Relaxed surfaces of NbGaGe7Ti3 (C2)

Miller indices refer to the conventional cell with roughly a = 5.0 Å, b = 8.6 Å, c = 10.1 Å, beta = 119.6°. A slab's termination, or an adsorbate's site, needn't be the most stable one. Unless it was free, the lattice is the bulk crystal's, which may come from another functional.

A (130) slab (5 Ga, 35 Ge, 5 Nb and 15 Ti atoms), relaxed in r2SCAN with the first 24 atoms held:
60
Lattice="8.7076 0 0 -4.3617 9.1316 0 0 0 25.0254" pbc="T T F"
Ge -0.728 3.123 10.377
Ge 5.117 3.135 10.412
Ti 2.195 3.155 10.391
Ge -1.432 7.692 10.406
Ge 1.522 7.698 10.421
Ti 4.396 7.671 10.421
Nb 0.058 1.354 12.203
Ga 2.962 1.353 12.199
Ge 5.841 1.364 12.24
Ge -0.688 5.928 12.23
Ti 2.218 5.926 12.224
Ge 5.124 5.924 12.218
Ge 0.789 3.813 12.816
Ge 3.652 3.802 12.782
Ti 6.575 3.833 12.796
Ti 0.068 8.35 12.826
Ge -2.805 8.377 12.825
Ge 2.948 8.371 12.81
Ge 1.513 2.043 14.645
Nb 4.438 2.032 14.607
Ga 7.342 2.031 14.604
Ti -2.11 6.604 14.628
Ge 0.796 6.602 14.623
Ge 3.692 6.606 14.635
Ge 5.094 4.514 7.314
Ge 5.754 0.035 7.42
Ge -0.792 4.616 7.416
Ga 2.852 0.007 7.476
Ti 2.104 4.519 7.649
Ge 0.567 2.453 7.732
Ge 2.727 7.014 7.745
Nb 4.27 9.068 7.652
Ge 3.609 2.465 8.007
Ge -2.92 6.965 8.005
Ti 6.503 2.453 8.102
Ti 0.016 6.975 8.144
Ge 3.677 5.248 9.741
Ge 1.449 0.701 9.815
Nb 4.398 0.681 9.813
Ti -2.144 5.243 9.816
Ga 7.253 0.664 9.868
Ge 0.718 5.214 9.857
Ge -0.644 4.498 15.151
Ti 2.239 4.515 15.166
Ge 1.613 9.077 15.182
Ge 5.136 4.475 15.279
Ti -4.263 9.029 15.252
Ge -1.408 9.032 15.282
Nb 0.085 2.688 16.912
Ti 2.263 7.279 16.902
Ga 3.023 2.758 17.03
Ge 5.187 7.28 17.025
Ge 6.005 2.673 17.248
Ge -0.46 7.206 17.274
Ti 4.539 0.56 17.38
Ti -2.014 5.183 17.393
Ge 7.404 0.53 17.589
Ge 0.941 5.058 17.626
Ge 3.667 5.206 17.636
Ge 1.682 0.658 17.661

A (110) slab (3 Ga, 21 Ge, 3 Nb and 9 Ti atoms), relaxed in r2SCAN with the first 16 atoms held:
36
Lattice="4.9973 0 0 -2.473 9.7929 0 0 0 26.5718" pbc="T T F"
Ga 0.074 2.557 11.005
Ge 1.317 7.459 11.015
Ge 0.058 5.151 11.297
Ge 3.838 0.285 11.368
Ge 2.546 3.208 12.329
Ge -1.18 8.102 12.324
Ti 2.579 5.827 12.614
Ti 1.333 0.893 12.663
Nb 0.101 3.838 13.612
Ti 1.341 8.74 13.623
Ge 3.832 1.547 13.937
Ge 0.105 6.455 13.947
Ga 2.618 4.478 14.912
Ge -1.137 9.379 14.922
Ge 2.602 7.071 15.204
Ge 1.385 2.206 15.275
Ge 2.63 4.304 7.733
Ge 1.19 6.4 8.346
Ge -0.045 1.454 8.46
Ti 0.049 4.005 8.78
Ti 1.326 8.887 8.902
Ge -1.165 9.396 9.635
Nb 2.537 1.947 9.672
Ti -1.181 6.811 9.698
Ge 2.535 4.586 10.183
Ge 0.079 5.099 16.153
Ge 3.829 0.195 16.291
Ti 3.943 2.791 16.501
Ti 0.16 7.706 16.511
Ti 1.324 0.86 17.487
Nb 2.525 5.797 17.483
Ge 1.325 3.43 17.916
Ge 2.767 8.338 17.874
Ge 3.718 1.086 18.721
Ga 0.004 5.842 18.665
Ge 3.497 3.69 19.179

A (13-2) slab (5 Ga, 35 Ge, 5 Nb and 15 Ti atoms), relaxed in r2SCAN with the first 24 atoms held:
60
Lattice="8.7076 0 0 4.294 9.1422 0 0 0 25.0462" pbc="T T F"
Ti 2.218 2.504 10.434
Ge 5.124 2.505 10.429
Ge 8.019 2.502 10.441
Nb 8.731 7.081 10.413
Ga 11.636 7.082 10.41
Ge 5.807 7.07 10.451
Ti 8.776 4.248 12.222
Ge 2.948 4.274 12.219
Ge 5.902 4.272 12.235
Ge 9.463 8.849 12.229
Ti 6.541 8.877 12.222
Ge 12.325 8.858 12.194
Ge 3.692 1.814 12.843
Ti 6.598 1.815 12.836
Ge 9.504 1.817 12.831
Nb 4.404 6.393 12.815
Ga 7.308 6.393 12.812
Ge 10.187 6.382 12.852
Ti 4.448 3.56 14.624
Ge 7.328 3.586 14.621
Ge 10.282 3.583 14.637
Ge 5.135 8.161 14.631
Ge 7.998 8.17 14.596
Ti 10.921 8.189 14.624
Ge 5.045 1.039 7.416
Ge 7.923 0.993 7.388
Ge 5.891 5.572 7.421
Ge 2.89 5.674 7.365
Ti 2.136 1.133 7.638
Ti 8.707 5.616 7.638
Ge 9.292 3.143 7.808
Ga 7.165 7.745 7.964
Ti 6.541 3.128 8.132
Ge 3.642 3.195 8.062
Nb 4.379 7.758 8.11
Ge 10.18 7.755 8.06
Ge 3.701 0.408 9.757
Ti 6.578 0.42 9.825
Ti 4.419 4.94 9.793
Ge 7.239 4.975 9.84
Ge 10.268 4.955 9.758
Ge 0.757 0.425 9.873
Ti 2.26 1.124 15.206
Ge 8.097 1.087 15.197
Ge 5.878 5.681 15.179
Nb 8.78 5.709 15.202
Ge 5.146 1.127 15.314
Ga 2.953 5.733 15.328
Ti 8.835 2.849 16.885
Ti 6.597 7.489 16.895
Ge 3.015 2.887 16.987
Ge 9.532 7.457 17.014
Ge 6.119 2.891 17.346
Ti 6.729 0.383 17.404
Nb 4.533 4.96 17.405
Ge 3.865 7.479 17.372
Ge 0.917 0.495 17.615
Ga 7.393 5.071 17.6
Ge 3.695 0.42 17.686
Ge 10.208 4.956 17.698

A (11-2) slab (6 Ga, 42 Ge, 6 Nb and 18 Ti atoms), relaxed in r2SCAN with the first 32 atoms held:
72
Lattice="9.9945 0 0 2.4337 9.8228 0 0 0 26.4604" pbc="T T F"
Ge 1.268 4.289 10.938
Ge 6.266 4.289 10.938
Ge 4.992 9.2 10.953
Ge 9.989 9.2 10.953
Ge 1.274 1.666 11.28
Ge 6.271 1.666 11.28
Ge 4.979 6.575 11.285
Ge 9.977 6.575 11.285
Ge 2.492 8.573 12.205
Ge 7.489 8.573 12.205
Ge 3.819 3.624 12.273
Ge 8.816 3.624 12.273
Ti 3.794 1.019 12.575
Ti 8.791 1.019 12.575
Nb 2.534 5.937 12.563
Nb 7.532 5.937 12.563
Ti 1.313 2.962 13.541
Ti 6.31 2.962 13.541
Ti 5.012 7.935 13.541
Ti 10.01 7.935 13.541
Ge 1.317 0.373 13.87
Ge 6.314 0.373 13.87
Ga 5.051 5.289 13.86
Ga 10.049 5.289 13.86
Ge 3.812 2.344 14.833
Ge 8.81 2.344 14.833
Ge 2.539 7.255 14.849
Ge 7.536 7.255 14.849
Ge 2.526 4.63 15.18
Ge 7.523 4.63 15.18
Ge 6.251 9.544 15.175
Ge 11.249 9.544 15.175
Ge 2.573 7.589 7.704
Ge 7.57 7.589 7.704
Ge 2.328 0.564 8.264
Ge 7.325 0.564 8.264
Ge 6.184 5.389 8.327
Ge 11.181 5.389 8.327
Nb 5.027 7.851 8.731
Nb 10.024 7.851 8.731
Ti 1.276 2.879 8.811
Ti 6.273 2.879 8.811
Ge 3.782 2.336 9.538
Ge 8.779 2.336 9.538
Ti 3.767 4.921 9.623
Ti 8.764 4.921 9.623
Ti 4.978 0.012 9.653
Ti 9.975 0.012 9.653
Ga 2.48 7.159 10.115
Ga 7.477 7.159 10.115
Ge 5.053 6.649 16.03
Ge 10.05 6.649 16.03
Ge 1.324 1.688 16.198
Ge 6.321 1.688 16.198
Ti 3.817 8.9 16.406
Ti 8.814 8.9 16.406
Nb 5.073 4.018 16.481
Nb 10.07 4.018 16.481
Ti 3.883 1 17.399
Ti 8.88 1 17.399
Ti 2.491 5.992 17.397
Ti 7.488 5.992 17.397
Ga 2.641 3.348 17.737
Ga 7.638 3.348 17.737
Ge 6.258 8.291 17.842
Ge 11.256 8.291 17.842
Ge 4.953 5.906 18.502
Ge 9.951 5.906 18.502
Ge 1.334 0.872 18.624
Ge 6.331 0.872 18.624
Ge 3.421 8.078 19.126
Ge 8.418 8.078 19.126

A (13-1) slab (5 Ga, 35 Ge, 5 Nb and 15 Ti atoms), relaxed in r2SCAN with the first 24 atoms held:
60
Lattice="8.7076 0 0 -0.0339 8.7886 0 0 0 26.0554" pbc="T T F"
Ti 2.195 2.217 11.141
Ge 7.98 2.19 11.119
Ge 5.117 2.192 11.155
Ge 0.744 4.386 11.157
Ge 3.64 4.386 11.17
Ti 6.546 4.386 11.163
Ge 1.522 6.579 12.412
Ti 4.396 6.553 12.406
Ge 7.276 6.577 12.396
Nb 0.024 8.778 12.39
Ga 2.928 8.778 12.387
Ge 5.807 8.778 12.429
Ge 3.652 2.185 13.617
Ti 6.575 2.211 13.639
Ge 0.789 2.187 13.654
Ti 2.218 4.381 13.662
Ge 5.124 4.381 13.656
Ge 8.019 4.381 13.668
Ti 0.068 6.547 14.904
Ge 2.948 6.572 14.895
Ge 5.902 6.574 14.911
Ge 1.479 8.772 14.928
Nb 4.404 8.772 14.889
Ga 7.308 8.772 14.885
Ge 5.797 0.079 7.42
Ge 1.48 6.479 7.388
Ge 7.112 6.588 7.441
Ga 2.788 8.78 7.486
Ti 4.36 6.648 7.607
Nb -0.034 8.623 7.564
Ge 0.651 2.266 8.317
Ge 4.984 4.277 8.34
Ge 3.577 2.182 8.667
Ge 7.972 4.391 8.67
Ti 6.501 2.203 8.761
Ti 2.159 4.385 8.783
Ti 0.049 6.569 9.833
Ge 1.428 0.037 9.92
Ge 5.848 6.523 9.88
Ge 2.851 6.622 9.888
Ga 7.217 8.744 9.901
Nb 4.38 8.78 9.886
Ti 2.215 2.211 16.128
Ge 8.076 2.225 16.115
Ge 5.174 2.126 16.18
Ge 3.722 4.325 16.177
Ge 0.799 4.427 16.209
Ti 6.568 4.37 16.159
Ti 4.451 6.517 17.272
Nb 0.052 8.776 17.287
Ga 3.043 0.04 17.413
Ge 7.356 6.521 17.378
Ge 5.924 8.664 17.621
Ge 1.681 6.719 17.751
Ti 6.641 2.267 18.459
Ti 2.264 4.298 18.494
Ge 0.921 2.062 18.629
Ge 3.759 2.24 18.601
Ge 8.154 4.307 18.634
Ge 5.213 4.441 18.64

A (010) slab (3 Ga, 21 Ge, 3 Nb and 9 Ti atoms), relaxed in r2SCAN with the first 12 atoms held:
36
Lattice="5.0423 0 0 -0.039 8.7886 0 0 0 26.9832" pbc="T T F"
Ge 2.521 0 11.716
Ge -0.019 4.394 11.705
Ti 3.756 2.225 12.399
Ti 1.247 6.564 12.399
Ga 0 0 13.106
Ge 2.502 4.394 13.128
Ge 1.206 2.199 13.829
Ge 3.797 6.59 13.829
Nb 2.521 0 14.548
Ti -0.019 4.394 14.573
Ge 3.78 2.2 15.279
Ge 1.223 6.588 15.279
Ge 0 0 7.518
Ge 2.502 4.394 7.544
Ti 1.218 2.225 8.252
Ti 3.785 6.564 8.252
Ga 2.521 0 8.706
Ge -0.019 4.394 8.763
Ge 3.728 2.174 9.285
Ge 1.275 6.615 9.285
Nb 0 0 10.311
Ti 2.502 4.394 10.325
Ge 1.265 2.198 10.995
Ge 3.738 6.591 10.995
Ge 0 0 15.992
Ge 2.502 4.394 15.965
Ti 1.233 2.232 16.651
Ti 3.771 6.557 16.651
Ge -0.019 4.394 17.517
Ga 2.521 0 17.578
Ge 3.786 2.217 18.293
Ge 1.217 6.571 18.293
Nb 0 0 18.703
Ti 2.502 4.394 18.686
Ge 1.316 2.158 19.429
Ge 3.687 6.63 19.429

A (100) slab (5 Ga, 35 Ge, 5 Nb and 15 Ti atoms), relaxed in r2SCAN:
60
Lattice="8.6293 0 0 0 10.113 0 0 0 23.623" pbc="T T F"
Ge 8.108 2.573 7.331
Ge 8.094 7.627 7.339
Ge 2.715 0.088 7.42
Ga 6.038 0.488 7.387
Ge 4.825 2.857 7.361
Ge 2.638 5.143 7.374
Ge 5.908 5.317 7.432
Ge 4.8 7.819 7.436
Ti 2.147 2.585 7.523
Nb 0.059 0.005 7.598
Ti 8.593 5.093 7.561
Ti 2.123 7.632 7.584
Nb 4.343 1.234 9.546
Ti 6.471 3.775 9.535
Ti 6.483 8.828 9.522
Ge 7.224 1.276 9.645
Ge 0.724 3.71 9.596
Ge 3.575 3.796 9.603
Ge 1.409 6.263 9.646
Ti 4.282 6.276 9.585
Ge 7.165 6.336 9.586
Ge 3.594 8.843 9.603
Ga 1.464 1.201 9.662
Ge 0.732 8.811 9.709
Ge 2.872 2.495 11.812
Ga 5.764 2.495 11.812
Nb 8.628 2.495 11.812
Ti 2.168 5.04 11.773
Ge 5.038 4.996 11.777
Ge 7.871 5.032 11.796
Ge 2.912 7.551 11.812
Ge 5.757 7.551 11.812
Ti 8.615 7.551 11.812
Ge 5.038 10.106 11.846
Ge 7.871 10.071 11.827
Ti 2.168 10.062 11.85
Ge 0.732 6.291 13.914
Ge 3.575 1.193 14.02
Ge 0.724 1.28 14.027
Ge 7.224 3.713 13.978
Ga 1.464 3.788 13.961
Ge 3.594 6.26 14.02
Ge 1.409 8.84 13.977
Ti 4.282 8.826 14.038
Ge 7.165 8.766 14.037
Ti 6.471 1.215 14.088
Nb 4.343 3.755 14.077
Ti 6.483 6.274 14.101
Nb 0.059 4.984 16.025
Ti 2.123 7.47 16.039
Ti 2.147 2.405 16.1
Ti 8.593 10.009 16.062
Ga 6.038 4.501 16.236
Ge 2.715 4.901 16.203
Ge 4.8 7.283 16.187
Ge 5.908 9.786 16.191
Ge 2.638 9.96 16.249
Ge 4.825 2.132 16.262
Ge 8.108 2.416 16.292
Ge 8.094 7.475 16.284

A (10-2) slab (5 Ga, 35 Ge, 5 Nb and 15 Ti atoms), relaxed in r2SCAN:
60
Lattice="8.6293 0 0 0 10.1518 0 0 0 23.5863" pbc="T T F"
Ge 4.78 1.227 7.237
Ge 8.17 0.899 7.437
Ge 6.899 3.329 7.442
Ge 1.631 3.774 7.354
Ge 4.844 6.249 7.357
Ga 1.581 8.852 7.395
Ge 8.163 5.89 7.478
Ge 6.992 8.643 7.483
Ti 2.161 1.301 7.559
Ti 4.275 3.759 7.56
Ti 2.191 6.289 7.561
Nb 4.323 8.86 7.557
Ti 8.617 2.566 9.55
Ti 6.491 5.06 9.53
Nb 0.015 7.628 9.539
Ge 0.747 0.009 9.592
Ge 3.593 0.054 9.634
Ti 6.453 0.064 9.577
Ge 5.696 2.533 9.639
Ge 2.859 2.597 9.641
Ge 3.621 5.136 9.624
Ga 5.747 7.58 9.571
Ge 2.87 7.658 9.645
Ge 0.778 5.04 9.659
Ge 5.102 8.918 11.74
Ge 1.388 1.29 11.793
Ti 4.31 1.29 11.793
Ge 7.189 1.29 11.793
Ti 2.155 3.799 11.797
Ge 5.102 3.814 11.847
Ge 7.906 3.844 11.786
Ga 1.418 6.366 11.793
Nb 4.334 6.366 11.793
Ge 7.146 6.366 11.793
Ti 2.155 8.933 11.789
Ge 7.906 8.888 11.801
Ge 5.696 0.047 13.948
Ge 2.87 5.074 13.941
Ge 0.778 7.692 13.927
Ge 2.859 10.135 13.945
Ti 8.617 0.014 14.037
Ge 3.593 2.526 13.952
Ti 6.453 2.516 14.009
Ge 0.747 2.571 13.994
Nb 0.015 5.104 14.047
Ga 5.747 5.152 14.015
Ge 3.621 7.596 13.962
Ti 6.491 7.673 14.056
Ti 2.161 1.279 16.027
Nb 4.323 3.872 16.03
Ti 2.191 6.443 16.026
Ti 4.275 8.973 16.026
Ge 8.17 1.682 16.149
Ge 6.992 4.09 16.104
Ge 8.163 6.842 16.108
Ge 6.899 9.403 16.145
Ga 1.581 3.88 16.191
Ge 4.844 6.484 16.229
Ge 1.631 8.958 16.232
Ge 4.78 1.353 16.349
